Relaxed surfaces of Fe2RhBO6 (P212121)

Miller indices refer to the conventional cell with roughly a = 10.1 Å, b = 8.6 Å, c = 4.5 Å. A slab's termination, or an adsorbate's site, needn't be the most stable one. Unless it was free, the lattice is the bulk crystal's, which may come from another functional.

A (100) slab with O2H added as an adsorbate (B8Fe16HO50Rh8, net moment 1 μB), relaxed in r2SCAN+U with the first 28 atoms held:
83
Lattice="-8.9643 0 0 -4.4821 -8.5789 0 0 0 23.7348" pbc="T T F"
O -8.915 -3.622 5.939
O -4.433 -3.622 5.939
O -9.052 -0.628 5.936
O -4.57 -0.628 5.937
O -9.069 -6.425 6.472
O -4.586 -6.425 6.472
Fe -9.779 -2.17 6.566
Fe -5.296 -2.17 6.566
Fe -12.495 -8.089 6.868
Fe -8.013 -8.089 6.868
Rh -7.884 -4.866 6.942
Rh -3.401 -4.866 6.942
O -6.809 -3.271 7.663
O -2.326 -3.271 7.663
O -11.162 -6.464 7.795
B -9.737 -6.459 7.77
O -6.68 -6.464 7.794
B -5.255 -6.46 7.769
O -6.872 -0.907 7.76
O -2.39 -0.907 7.761
O -8.899 -2.12 8.407
B -7.454 -2.109 8.385
O -4.417 -2.121 8.407
B -2.972 -2.109 8.385
O -9.106 -7.617 8.509
O -4.625 -7.617 8.509
O -9.02 -5.253 8.504
O -4.538 -5.253 8.504
Rh -5.56 -3.661 9.249
Rh -10.04 -3.664 9.256
Fe -5.604 -0.522 9.38
Fe -1.118 -0.522 9.364
Fe -12.167 -6.463 9.704
Fe -7.708 -6.464 9.713
O -6.842 -2.168 9.775
O -2.357 -2.166 9.773
O -6.627 -5.035 10.239
O -11.232 -7.96 10.326
O -6.762 -7.966 10.312
O -11.098 -5.032 10.258
O -8.946 -3.677 10.93
O -4.46 -3.66 10.923
O -9.078 -0.751 10.976
O -4.603 -0.747 10.995
O -4.349 -6.464 11.434
O -8.86 -6.459 11.471
Fe -8.007 -2.179 11.533
Fe -3.503 -2.162 11.507
Fe -5.619 -4.821 11.837
Fe -10.11 -4.821 11.884
Rh -10.132 -7.947 12.007
Rh -5.643 -7.95 11.969
O -6.59 -3.351 12.75
O -2.124 -3.313 12.716
O -6.673 -0.98 12.745
O -2.193 -0.949 12.73
O -6.797 -6.4 12.812
B -3.727 -6.395 12.823
O -11.255 -6.385 12.854
B -8.249 -6.393 12.862
O -4.384 -5.209 13.429
O -9.02 -2.178 13.443
O -4.358 -7.569 13.538
O -8.818 -5.173 13.468
B -5.974 -2.181 13.479
O -4.547 -2.169 13.471
B -1.48 -2.17 13.467
O -8.883 -7.542 13.593
Fe -3.305 -3.733 14.324
Rh -7.802 -0.579 14.302
Rh -3.314 -0.554 14.294
Fe -7.697 -3.826 14.385
Fe -5.812 -6.459 14.584
Fe -10.418 -6.388 14.846
O -6.65 -2.168 14.779
O -2.149 -2.129 14.757
O -6.669 -7.912 15.225
O -11.248 -7.936 15.314
O -11.419 -4.933 15.296
O -6.666 -4.995 15.364
H -7.433 -5.783 16.341
O -9.27 -5.731 16.378
O -8.18 -6.325 16.843

A (100) slab with O2H added as an adsorbate (B8Fe16HO50Rh8, net moment 1 μB), relaxed in r2SCAN+U with the first 28 atoms held:
83
Lattice="-8.9643 0 0 -4.4821 -8.5789 0 0 0 23.7348" pbc="T T F"
O -8.915 -3.622 5.939
O -4.433 -3.622 5.939
O -9.052 -0.628 5.936
O -4.57 -0.628 5.937
O -9.069 -6.425 6.472
O -4.586 -6.425 6.472
Fe -9.779 -2.17 6.566
Fe -5.296 -2.17 6.566
Fe -12.495 -8.089 6.868
Fe -8.013 -8.089 6.868
Rh -7.884 -4.866 6.942
Rh -3.401 -4.866 6.942
O -6.809 -3.271 7.663
O -2.326 -3.271 7.663
O -11.162 -6.464 7.795
B -9.737 -6.459 7.77
O -6.68 -6.464 7.794
B -5.255 -6.46 7.769
O -6.872 -0.907 7.76
O -2.39 -0.907 7.761
O -8.899 -2.12 8.407
B -7.454 -2.109 8.385
O -4.417 -2.121 8.407
B -2.972 -2.109 8.385
O -9.106 -7.617 8.509
O -4.625 -7.617 8.509
O -9.02 -5.253 8.504
O -4.538 -5.253 8.504
Rh -10.041 -3.667 9.256
Rh -5.562 -3.66 9.256
Fe -5.615 -0.521 9.377
Fe -1.106 -0.523 9.361
Fe -12.171 -6.454 9.711
Fe -7.699 -6.462 9.71
O -6.846 -2.167 9.775
O -2.356 -2.167 9.77
O -11.23 -7.952 10.328
O -6.757 -7.968 10.311
O -11.09 -5.032 10.271
O -6.622 -5.034 10.254
O -8.954 -3.681 10.93
O -4.465 -3.666 10.932
O -9.079 -0.753 10.969
O -4.613 -0.75 10.992
O -4.352 -6.479 11.433
O -8.843 -6.465 11.464
Fe -3.495 -2.156 11.463
Fe -8.021 -2.197 11.562
Fe -10.093 -4.823 11.902
Fe -5.655 -4.79 11.879
Rh -5.651 -7.954 11.969
Rh -10.128 -7.937 12.006
O -6.633 -3.298 12.715
O -2.12 -3.297 12.717
O -2.247 -0.939 12.722
O -6.779 -6.41 12.826
B -3.71 -6.384 12.799
O -6.687 -0.932 12.766
O -11.239 -6.39 12.85
B -8.227 -6.384 12.854
O -4.304 -5.183 13.383
O -9.051 -2.039 13.419
O -8.788 -5.183 13.463
B -6.037 -2.198 13.47
O -4.597 -2.176 13.496
B -1.494 -2.127 13.463
O -4.378 -7.553 13.553
O -8.881 -7.548 13.585
Fe -3.414 -3.661 14.23
Rh -3.337 -0.551 14.316
Rh -7.8 -0.536 14.333
Fe -5.844 -6.486 14.65
Fe -7.705 -3.926 14.699
Fe -10.234 -6.382 14.838
O -6.726 -2.134 14.774
O -2.175 -2.143 14.755
O -11.286 -7.896 15.283
O -6.736 -7.928 15.291
O -6.261 -4.862 15.261
O -11.425 -4.854 15.361
H -10.765 -4.341 15.886
O -9.05 -5.718 16.131
O -8.992 -4.317 16.064

A (100) slab with O2H added as an adsorbate (B8Fe16HO50Rh8, net moment 1 μB), relaxed in r2SCAN+U with the first 28 atoms held:
83
Lattice="-8.9643 0 0 -4.4821 -8.5789 0 0 0 23.7348" pbc="T T F"
O -8.915 -3.622 5.939
O -4.433 -3.622 5.939
O -9.052 -0.628 5.936
O -4.57 -0.628 5.937
O -9.069 -6.425 6.472
O -4.586 -6.425 6.472
Fe -9.779 -2.17 6.566
Fe -5.296 -2.17 6.566
Fe -12.495 -8.089 6.868
Fe -8.013 -8.089 6.868
Rh -7.884 -4.866 6.942
Rh -3.401 -4.866 6.942
O -6.809 -3.271 7.663
O -2.326 -3.271 7.663
O -11.162 -6.464 7.795
B -9.737 -6.459 7.77
O -6.68 -6.464 7.794
B -5.255 -6.46 7.769
O -6.872 -0.907 7.76
O -2.39 -0.907 7.761
O -8.899 -2.12 8.407
B -7.454 -2.109 8.385
O -4.417 -2.121 8.407
B -2.972 -2.109 8.385
O -9.106 -7.617 8.509
O -4.625 -7.617 8.509
O -9.02 -5.253 8.504
O -4.538 -5.253 8.504
Rh -10.044 -3.664 9.257
Rh -5.556 -3.659 9.258
Fe -5.605 -0.52 9.37
Fe -1.123 -0.524 9.36
Fe -12.174 -6.458 9.704
Fe -7.694 -6.453 9.706
O -6.842 -2.169 9.775
O -2.359 -2.167 9.774
O -11.244 -7.961 10.313
O -6.768 -7.965 10.3
O -11.099 -5.034 10.26
O -6.612 -5.031 10.263
O -8.952 -3.686 10.934
O -4.452 -3.654 10.937
O -9.074 -0.753 10.962
O -4.604 -0.752 10.978
O -4.352 -6.444 11.445
O -8.849 -6.462 11.451
Fe -8.008 -2.186 11.511
Fe -3.509 -2.148 11.541
Fe -10.113 -4.835 11.887
Fe -5.595 -4.811 11.865
Rh -5.645 -7.958 11.953
Rh -10.13 -7.949 11.982
O -6.587 -3.315 12.731
O -2.113 -3.337 12.739
O -2.195 -0.976 12.724
O -6.687 -0.942 12.745
B -8.231 -6.405 12.836
O -6.784 -6.41 12.814
B -3.709 -6.408 12.828
O -11.24 -6.421 12.85
O -9.027 -2.144 13.421
O -8.87 -7.57 13.542
O -4.383 -7.584 13.5
O -8.809 -5.204 13.472
O -4.315 -5.224 13.488
B -5.979 -2.156 13.477
O -4.568 -2.129 13.498
B -1.499 -2.143 13.456
Rh -7.859 -0.564 14.297
Rh -3.317 -0.531 14.346
Fe -7.692 -3.84 14.356
Fe -3.16 -3.827 14.383
Fe -5.853 -6.44 14.629
O -6.72 -2.123 14.763
O -2.156 -2.145 14.772
Fe -10.238 -6.504 14.865
O -6.447 -8.019 15.231
O -11.472 -7.918 15.29
O -11.097 -4.961 15.311
O -6.604 -4.912 15.271
O -8.787 -8.572 16.116
O -9.023 -7.132 16.212
H -3.51 -0.016 16.682

A (100) slab with OH added as an adsorbate (B8Fe16HO49Rh8, net moment 3 μB), relaxed in r2SCAN+U with the first 28 atoms held:
82
Lattice="-8.9643 0 0 -4.4821 -8.5789 0 0 0 23.7348" pbc="T T F"
O -8.915 -3.622 5.939
O -4.433 -3.622 5.939
O -9.052 -0.628 5.936
O -4.57 -0.628 5.937
O -9.069 -6.425 6.472
O -4.586 -6.425 6.472
Fe -9.779 -2.17 6.566
Fe -5.296 -2.17 6.566
Fe -12.495 -8.089 6.868
Fe -8.013 -8.089 6.868
Rh -7.884 -4.866 6.942
Rh -3.401 -4.866 6.942
O -6.809 -3.271 7.663
O -2.326 -3.271 7.663
O -11.162 -6.464 7.795
B -9.737 -6.459 7.77
O -6.68 -6.464 7.794
B -5.255 -6.46 7.769
O -6.872 -0.907 7.76
O -2.39 -0.907 7.761
O -8.899 -2.12 8.407
B -7.454 -2.109 8.385
O -4.417 -2.121 8.407
B -2.972 -2.109 8.385
O -9.106 -7.617 8.509
O -4.625 -7.617 8.509
O -9.02 -5.253 8.504
O -4.538 -5.253 8.504
Rh -5.571 -3.659 9.253
Rh -10.022 -3.646 9.26
Fe -5.618 -0.533 9.363
Fe -1.096 -0.54 9.372
Fe -7.686 -6.486 9.692
Fe -12.178 -6.445 9.701
O -6.854 -2.168 9.777
O -2.355 -2.164 9.774
O -6.632 -5.041 10.239
O -11.248 -7.952 10.287
O -6.733 -7.976 10.318
O -11.089 -5.026 10.25
O -4.456 -3.689 10.914
O -8.935 -3.578 10.943
O -9.042 -0.781 10.98
O -4.589 -0.739 10.957
O -8.852 -6.445 11.433
O -4.374 -6.484 11.464
Fe -3.533 -2.176 11.504
Fe -7.99 -2.147 11.614
Fe -10.074 -4.794 11.837
Fe -5.63 -4.822 11.84
Rh -10.142 -7.954 11.942
Rh -5.632 -7.991 11.988
O -6.641 -3.329 12.673
O -2.114 -3.346 12.715
O -6.699 -0.973 12.677
O -2.199 -0.985 12.721
O -11.284 -6.409 12.803
B -8.236 -6.414 12.813
O -6.792 -6.422 12.796
B -3.763 -6.409 12.843
O -9.031 -2.167 13.436
B -5.996 -2.15 13.401
O -4.566 -2.176 13.393
B -1.502 -2.185 13.448
O -8.871 -7.575 13.521
O -8.832 -5.219 13.467
O -4.361 -5.208 13.463
O -4.407 -7.564 13.604
Fe -3.22 -3.83 14.346
Rh -3.36 -0.599 14.259
Fe -7.699 -3.806 14.355
Rh -7.847 -0.608 14.374
Fe -5.926 -6.465 14.639
Fe -10.36 -6.45 14.597
O -6.638 -2.165 14.727
O -2.196 -2.168 14.74
O -11.075 -8.019 15.122
O -6.764 -7.949 15.271
O -11.153 -4.969 15.269
O -6.665 -4.936 15.274
H -0.809 -0.363 15.788
O -8.902 -0.805 15.914

A (100) slab with OH added as an adsorbate (B8Fe16HO49Rh8, net moment 1 μB), relaxed in r2SCAN+U with the first 28 atoms held:
82
Lattice="-8.9643 0 0 -4.4821 -8.5789 0 0 0 23.7348" pbc="T T F"
O -8.915 -3.622 5.939
O -4.433 -3.622 5.939
O -9.052 -0.628 5.936
O -4.57 -0.628 5.937
O -9.069 -6.425 6.472
O -4.586 -6.425 6.472
Fe -9.779 -2.17 6.566
Fe -5.296 -2.17 6.566
Fe -12.495 -8.089 6.868
Fe -8.013 -8.089 6.868
Rh -7.884 -4.866 6.942
Rh -3.401 -4.866 6.942
O -6.809 -3.271 7.663
O -2.326 -3.271 7.663
O -11.162 -6.464 7.795
B -9.737 -6.459 7.77
O -6.68 -6.464 7.794
B -5.255 -6.46 7.769
O -6.872 -0.907 7.76
O -2.39 -0.907 7.761
O -8.899 -2.12 8.407
B -7.454 -2.109 8.385
O -4.417 -2.121 8.407
B -2.972 -2.109 8.385
O -9.106 -7.617 8.509
O -4.625 -7.617 8.509
O -9.02 -5.253 8.504
O -4.538 -5.253 8.504
Rh -10.041 -3.66 9.255
Rh -5.559 -3.663 9.252
Fe -5.603 -0.522 9.366
Fe -1.119 -0.525 9.374
Fe -12.183 -6.461 9.711
Fe -7.694 -6.461 9.707
O -6.839 -2.167 9.772
O -2.359 -2.167 9.774
O -11.104 -5.034 10.249
O -11.251 -7.968 10.304
O -6.753 -7.961 10.321
O -6.617 -5.035 10.251
O -8.939 -3.658 10.931
O -4.459 -3.676 10.924
O -9.087 -0.753 10.991
O -4.593 -0.746 10.971
O -8.854 -6.447 11.448
O -4.379 -6.472 11.471
Fe -7.977 -2.156 11.527
Fe -3.525 -2.172 11.527
Fe -10.097 -4.809 11.853
Fe -5.621 -4.812 11.866
Rh -10.135 -7.956 11.965
Rh -5.657 -7.962 11.995
O -6.611 -3.339 12.725
O -2.115 -3.338 12.731
O -6.669 -0.975 12.731
O -2.204 -0.972 12.742
O -11.286 -6.409 12.813
B -8.241 -6.403 12.831
O -6.797 -6.404 12.819
B -3.765 -6.41 12.856
O -4.551 -2.18 13.436
B -5.984 -2.148 13.446
O -8.868 -7.567 13.539
O -8.839 -5.211 13.48
O -4.358 -5.205 13.474
O -9.036 -2.172 13.472
B -1.498 -2.183 13.478
O -4.412 -7.565 13.605
Rh -3.359 -0.591 14.283
Fe -7.701 -3.802 14.376
Fe -3.233 -3.815 14.365
Rh -7.852 -0.609 14.397
Fe -10.365 -6.432 14.622
Fe -5.929 -6.458 14.656
O -6.643 -2.164 14.768
O -2.199 -2.16 14.764
O -11.077 -8.014 15.164
O -6.763 -7.94 15.295
O -11.175 -4.96 15.291
O -6.669 -4.935 15.299
H -0.825 -0.342 15.795
O -8.912 -0.771 15.935

A (100) slab with O added as an adsorbate (B8Fe16O49Rh8, net moment 2 μB), relaxed in r2SCAN+U with the first 28 atoms held:
81
Lattice="-8.9643 0 0 -4.4821 -8.5789 0 0 0 23.7348" pbc="T T F"
O -8.915 -3.622 5.939
O -4.433 -3.622 5.939
O -9.052 -0.628 5.936
O -4.57 -0.628 5.937
O -9.069 -6.425 6.472
O -4.586 -6.425 6.472
Fe -9.779 -2.17 6.566
Fe -5.296 -2.17 6.566
Fe -12.495 -8.089 6.868
Fe -8.013 -8.089 6.868
Rh -7.884 -4.866 6.942
Rh -3.401 -4.866 6.942
O -6.809 -3.271 7.663
O -2.326 -3.271 7.663
O -11.162 -6.464 7.795
B -9.737 -6.459 7.77
O -6.68 -6.464 7.794
B -5.255 -6.46 7.769
O -6.872 -0.907 7.76
O -2.39 -0.907 7.761
O -8.899 -2.12 8.407
B -7.454 -2.109 8.385
O -4.417 -2.121 8.407
B -2.972 -2.109 8.385
O -9.106 -7.617 8.509
O -4.625 -7.617 8.509
O -9.02 -5.253 8.504
O -4.538 -5.253 8.504
Rh -10.041 -3.659 9.256
Rh -5.559 -3.663 9.253
Fe -5.601 -0.522 9.364
Fe -1.122 -0.524 9.373
Fe -12.182 -6.46 9.709
Fe -7.694 -6.458 9.707
O -6.839 -2.167 9.772
O -2.36 -2.167 9.774
O -11.255 -7.971 10.297
O -6.753 -7.959 10.322
O -11.104 -5.032 10.252
O -6.616 -5.034 10.254
O -8.939 -3.653 10.935
O -4.461 -3.678 10.927
O -9.093 -0.758 10.992
O -4.591 -0.747 10.968
O -8.853 -6.445 11.442
O -4.376 -6.475 11.468
Fe -7.972 -2.152 11.521
Fe -3.527 -2.173 11.533
Fe -10.097 -4.806 11.855
Fe -5.62 -4.817 11.871
Rh -10.135 -7.956 11.956
Rh -5.657 -7.965 11.994
O -6.614 -3.335 12.723
O -2.117 -3.337 12.739
O -6.679 -0.969 12.723
O -2.208 -0.972 12.747
O -11.28 -6.411 12.81
B -8.235 -6.408 12.826
O -6.792 -6.406 12.819
B -3.758 -6.41 12.849
O -4.562 -2.177 13.435
B -5.992 -2.134 13.432
O -8.875 -7.57 13.523
O -8.834 -5.215 13.478
O -4.352 -5.216 13.475
O -9.045 -2.174 13.497
B -1.509 -2.179 13.494
O -4.4 -7.582 13.589
Rh -3.372 -0.582 14.286
Fe -7.697 -3.819 14.36
Fe -3.231 -3.821 14.372
Rh -7.879 -0.611 14.439
Fe -10.359 -6.447 14.622
Fe -5.929 -6.468 14.682
O -2.214 -2.156 14.774
O -6.656 -2.147 14.764
O -11.06 -8.008 15.188
O -6.872 -7.88 15.281
O -11.159 -4.961 15.285
O -6.643 -4.914 15.295
O -8.881 -0.665 15.86

A (100) slab with O2H added as an adsorbate (B8Fe16HO50Rh8, net moment 2.8 μB), relaxed in r2SCAN+U with the first 28 atoms held:
83
Lattice="-8.9643 0 0 -4.4821 -8.5789 0 0 0 23.7348" pbc="T T F"
O -8.915 -3.622 5.939
O -4.433 -3.622 5.939
O -9.052 -0.628 5.936
O -4.57 -0.628 5.937
O -9.069 -6.425 6.472
O -4.586 -6.425 6.472
Fe -9.779 -2.17 6.566
Fe -5.296 -2.17 6.566
Fe -12.495 -8.089 6.868
Fe -8.013 -8.089 6.868
Rh -7.884 -4.866 6.942
Rh -3.401 -4.866 6.942
O -6.809 -3.271 7.663
O -2.326 -3.271 7.663
O -11.162 -6.464 7.795
B -9.737 -6.459 7.77
O -6.68 -6.464 7.794
B -5.255 -6.46 7.769
O -6.872 -0.907 7.76
O -2.39 -0.907 7.761
O -8.899 -2.12 8.407
B -7.454 -2.109 8.385
O -4.417 -2.121 8.407
B -2.972 -2.109 8.385
O -9.106 -7.617 8.509
O -4.625 -7.617 8.509
O -9.02 -5.253 8.504
O -4.538 -5.253 8.504
Rh -10.045 -3.657 9.25
Rh -5.548 -3.656 9.271
Fe -5.597 -0.524 9.388
Fe -1.139 -0.53 9.367
Fe -12.181 -6.465 9.714
Fe -7.719 -6.445 9.725
O -2.342 -2.164 9.745
O -6.844 -2.171 9.776
O -11.11 -5.031 10.248
O -11.238 -7.96 10.335
O -6.783 -7.954 10.296
O -6.629 -5.021 10.266
O -8.962 -3.671 10.934
O -4.454 -3.641 10.91
O -9.085 -0.723 10.971
O -4.631 -0.744 11.018
O -4.392 -6.422 11.447
O -8.886 -6.476 11.49
Fe -8.029 -2.161 11.525
Fe -3.514 -2.126 11.589
Fe -10.145 -4.796 11.877
Fe -5.633 -4.784 11.877
Rh -10.159 -7.964 12.024
Rh -5.682 -7.94 11.954
O -2.174 -3.317 12.728
O -2.22 -0.926 12.72
O -11.306 -6.391 12.826
O -6.838 -6.411 12.833
B -3.782 -6.381 12.834
O -6.619 -3.319 12.758
O -6.716 -0.963 12.781
B -8.285 -6.405 12.876
O -9.056 -2.167 13.397
B -1.522 -2.143 13.419
O -4.43 -7.556 13.522
O -8.869 -5.191 13.477
O -4.382 -5.197 13.494
B -6.02 -2.16 13.517
O -8.936 -7.552 13.648
O -4.604 -2.163 13.559
Rh -7.911 -0.562 14.295
Fe -7.759 -3.828 14.356
Fe -3.277 -3.743 14.446
Rh -3.374 -0.623 14.417
Fe -5.904 -6.431 14.631
Fe -10.485 -6.459 14.698
O -6.753 -2.149 14.81
O -2.13 -2.131 14.753
O -6.596 -8.019 15.198
O -11.457 -7.847 15.318
O -11.175 -4.892 15.306
O -6.703 -4.939 15.295
O -4.487 -0.763 15.923
H -5.515 -2.281 16.042
O -4.571 -2.125 16.315

A (100) slab with O2H added as an adsorbate (B8Fe16HO50Rh8, net moment 1 μB), relaxed in r2SCAN+U with the first 28 atoms held:
83
Lattice="-8.9643 0 0 -4.4821 -8.5789 0 0 0 23.7348" pbc="T T F"
O -8.915 -3.622 5.939
O -4.433 -3.622 5.939
O -9.052 -0.628 5.936
O -4.57 -0.628 5.937
O -9.069 -6.425 6.472
O -4.586 -6.425 6.472
Fe -9.779 -2.17 6.566
Fe -5.296 -2.17 6.566
Fe -12.495 -8.089 6.868
Fe -8.013 -8.089 6.868
Rh -7.884 -4.866 6.942
Rh -3.401 -4.866 6.942
O -6.809 -3.271 7.663
O -2.326 -3.271 7.663
O -11.162 -6.464 7.795
B -9.737 -6.459 7.77
O -6.68 -6.464 7.794
B -5.255 -6.46 7.769
O -6.872 -0.907 7.76
O -2.39 -0.907 7.761
O -8.899 -2.12 8.407
B -7.454 -2.109 8.385
O -4.417 -2.121 8.407
B -2.972 -2.109 8.385
O -9.106 -7.617 8.509
O -4.625 -7.617 8.509
O -9.02 -5.253 8.504
O -4.538 -5.253 8.504
Rh -10.042 -3.663 9.254
Rh -5.558 -3.659 9.255
Fe -5.603 -0.523 9.373
Fe -1.12 -0.524 9.362
Fe -12.172 -6.458 9.706
Fe -7.699 -6.458 9.707
O -6.841 -2.167 9.774
O -2.359 -2.168 9.774
O -11.236 -7.96 10.324
O -6.775 -7.971 10.292
O -11.095 -5.035 10.257
O -6.619 -5.031 10.256
O -8.943 -3.677 10.924
O -4.454 -3.656 10.933
O -4.61 -0.76 10.991
O -9.074 -0.748 10.966
O -4.362 -6.437 11.444
O -8.853 -6.475 11.46
Fe -8.004 -2.174 11.528
Fe -3.503 -2.158 11.531
Rh -5.652 -7.95 11.949
Fe -10.095 -4.822 11.875
Fe -5.612 -4.803 11.858
Rh -10.135 -7.961 11.995
O -6.583 -3.326 12.745
O -2.132 -3.337 12.722
O -2.192 -0.965 12.733
O -11.26 -6.413 12.836
B -8.236 -6.395 12.842
O -6.789 -6.405 12.806
B -3.736 -6.41 12.828
O -6.696 -0.96 12.758
O -8.81 -5.192 13.449
O -9.038 -2.192 13.417
B -1.502 -2.157 13.441
O -4.398 -7.572 13.501
O -4.334 -5.218 13.495
B -5.987 -2.157 13.507
O -4.561 -2.139 13.513
O -8.874 -7.562 13.587
Rh -7.897 -0.584 14.277
Fe -7.705 -3.817 14.364
Fe -3.164 -3.84 14.381
Rh -3.333 -0.572 14.379
Fe -5.851 -6.414 14.609
Fe -10.392 -6.548 14.741
O -2.156 -2.157 14.768
O -6.707 -2.146 14.784
O -6.497 -8.031 15.153
O -11.513 -7.849 15.332
O -6.678 -4.96 15.295
O -11.071 -4.946 15.306
O -4.364 -0.488 15.948
O -9.067 -7.71 16.372
H -9.819 -7.871 16.968

A (100) slab with O2H added as an adsorbate (B8Fe16HO50Rh8, net moment 1 μB), relaxed in r2SCAN+U with the first 28 atoms held:
83
Lattice="-8.9643 0 0 -4.4821 -8.5789 0 0 0 23.7348" pbc="T T F"
O -8.915 -3.622 5.939
O -4.433 -3.622 5.939
O -9.052 -0.628 5.936
O -4.57 -0.628 5.937
O -9.069 -6.425 6.472
O -4.586 -6.425 6.472
Fe -9.779 -2.17 6.566
Fe -5.296 -2.17 6.566
Fe -12.495 -8.089 6.868
Fe -8.013 -8.089 6.868
Rh -7.884 -4.866 6.942
Rh -3.401 -4.866 6.942
O -6.809 -3.271 7.663
O -2.326 -3.271 7.663
O -11.162 -6.464 7.795
B -9.737 -6.459 7.77
O -6.68 -6.464 7.794
B -5.255 -6.46 7.769
O -6.872 -0.907 7.76
O -2.39 -0.907 7.761
O -8.899 -2.12 8.407
B -7.454 -2.109 8.385
O -4.417 -2.121 8.407
B -2.972 -2.109 8.385
O -9.106 -7.617 8.509
O -4.625 -7.617 8.509
O -9.02 -5.253 8.504
O -4.538 -5.253 8.504
Rh -10.042 -3.663 9.254
Rh -5.558 -3.659 9.256
Fe -5.603 -0.523 9.372
Fe -1.121 -0.526 9.363
Fe -12.172 -6.458 9.706
Fe -7.697 -6.457 9.706
O -6.841 -2.167 9.774
O -2.359 -2.168 9.774
O -11.236 -7.96 10.324
O -6.772 -7.969 10.292
O -11.093 -5.037 10.259
O -6.616 -5.033 10.259
O -8.943 -3.679 10.923
O -4.451 -3.657 10.932
O -4.609 -0.757 10.988
O -9.072 -0.749 10.965
O -4.359 -6.437 11.45
O -8.851 -6.477 11.457
Fe -8.006 -2.177 11.53
Fe -3.509 -2.156 11.534
Rh -5.648 -7.951 11.949
Fe -10.095 -4.823 11.877
Fe -5.606 -4.802 11.86
Rh -10.136 -7.96 11.993
O -6.578 -3.323 12.741
O -2.133 -3.341 12.727
O -2.192 -0.968 12.731
O -11.255 -6.417 12.845
B -8.233 -6.391 12.835
O -6.785 -6.409 12.806
B -3.731 -6.412 12.835
O -6.698 -0.958 12.757
O -8.798 -5.187 13.438
O -9.042 -2.195 13.417
B -1.506 -2.158 13.441
O -4.397 -7.573 13.505
O -4.328 -5.219 13.504
B -5.987 -2.15 13.503
O -4.563 -2.124 13.509
O -8.873 -7.56 13.582
Rh -7.901 -0.59 14.277
Fe -3.148 -3.855 14.389
Fe -7.697 -3.821 14.361
Rh -3.338 -0.565 14.374
Fe -5.856 -6.429 14.61
Fe -10.384 -6.574 14.761
O -2.164 -2.155 14.769
O -6.707 -2.147 14.781
O -6.493 -8.036 15.144
O -11.509 -7.871 15.335
O -11.052 -4.959 15.314
O -6.666 -4.964 15.291
O -4.39 -0.425 15.934
O -9.016 -7.613 16.317
H -9.653 -7.731 17.042

A (100) slab with O2H added as an adsorbate (B8Fe16HO50Rh8, net moment 1 μB), relaxed in r2SCAN+U with the first 28 atoms held:
83
Lattice="-8.9643 0 0 -4.4821 -8.5789 0 0 0 23.7348" pbc="T T F"
O -8.915 -3.622 5.939
O -4.433 -3.622 5.939
O -9.052 -0.628 5.936
O -4.57 -0.628 5.937
O -9.069 -6.425 6.472
O -4.586 -6.425 6.472
Fe -9.779 -2.17 6.566
Fe -5.296 -2.17 6.566
Fe -12.495 -8.089 6.868
Fe -8.013 -8.089 6.868
Rh -7.884 -4.866 6.942
Rh -3.401 -4.866 6.942
O -6.809 -3.271 7.663
O -2.326 -3.271 7.663
O -11.162 -6.464 7.795
B -9.737 -6.459 7.77
O -6.68 -6.464 7.794
B -5.255 -6.46 7.769
O -6.872 -0.907 7.76
O -2.39 -0.907 7.761
O -8.899 -2.12 8.407
B -7.454 -2.109 8.385
O -4.417 -2.121 8.407
B -2.972 -2.109 8.385
O -9.106 -7.617 8.509
O -4.625 -7.617 8.509
O -9.02 -5.253 8.504
O -4.538 -5.253 8.504
Rh -10.043 -3.664 9.257
Rh -5.556 -3.658 9.255
Fe -5.607 -0.518 9.373
Fe -1.119 -0.527 9.359
Fe -12.173 -6.454 9.707
Fe -7.7 -6.462 9.707
O -6.841 -2.168 9.774
O -2.358 -2.167 9.773
O -11.247 -7.959 10.317
O -6.77 -7.971 10.29
O -11.091 -5.039 10.261
O -6.618 -5.033 10.259
O -8.95 -3.68 10.929
O -4.442 -3.648 10.932
O -9.067 -0.749 10.961
O -4.611 -0.747 10.982
O -8.849 -6.479 11.462
O -4.359 -6.427 11.47
Fe -8.003 -2.178 11.519
Fe -3.503 -2.136 11.54
Fe -5.595 -4.795 11.841
Fe -10.099 -4.837 11.887
Rh -10.146 -7.954 11.992
Rh -5.647 -7.963 11.95
O -2.131 -3.365 12.743
O -6.562 -3.321 12.744
O -6.714 -0.956 12.745
O -2.17 -0.998 12.708
B -8.244 -6.397 12.847
O -6.788 -6.434 12.828
B -3.722 -6.425 12.849
O -11.257 -6.426 12.867
O -8.779 -5.178 13.432
O -9.033 -2.217 13.431
B -1.506 -2.168 13.442
O -4.418 -7.584 13.513
O -4.326 -5.231 13.547
B -5.983 -2.134 13.495
O -4.56 -2.086 13.483
O -8.9 -7.56 13.582
Fe -7.718 -3.788 14.341
Rh -7.903 -0.587 14.285
Fe -3.081 -3.883 14.43
Rh -3.374 -0.585 14.354
Fe -5.805 -6.314 14.562
O -2.169 -2.159 14.768
O -6.689 -2.138 14.778
Fe -10.34 -6.635 14.871
O -6.456 -7.973 15.301
O -10.992 -4.986 15.346
O -6.687 -4.945 15.291
O -11.607 -7.85 15.356
O -4.305 -0.341 16.054
H -6.788 -7.925 16.208
O -9.199 -7.697 16.32
